Relaxed structures from a DFT study of gaseous PtI4; name: platinum tetraiodide

They can include metastable forms and fragments. An ion may have rearranged or come apart. Learned potentials proposed many of the starting structures.

The neutral form of PtI4 (4 I and 1 Pt atoms, triplet), relaxed in ωB97X-D3(BJ):
5
pbc="F F F"
Pt 0.002 0.002 0
I -0.69 -0.393 -2.391
I -0.67 1.014 2.207
I 1.726 1.758 -0.545
I -0.368 -2.381 0.73

The cation of PtI4 (4 I and 1 Pt atoms, charge +1, doublet), relaxed in ωB97X-D3(BJ):
5
pbc="F F F"
Pt 0.036 0.033 -0.072
I 1.086 -0.567 -2.292
I -1.09 0.403 2.27
I 0.695 2.168 -1.256
I -0.727 -2.036 1.349

The anion of PtI4 (4 I and 1 Pt atoms, charge -1, doublet), relaxed in ωB97X-D3(BJ):
5
pbc="F F F"
Pt 0.184 -0.087 0.026
I -0.464 -0.505 -2.393
I -0.433 0.929 2.269
I 1.496 2.041 -0.638
I -0.784 -2.378 0.735
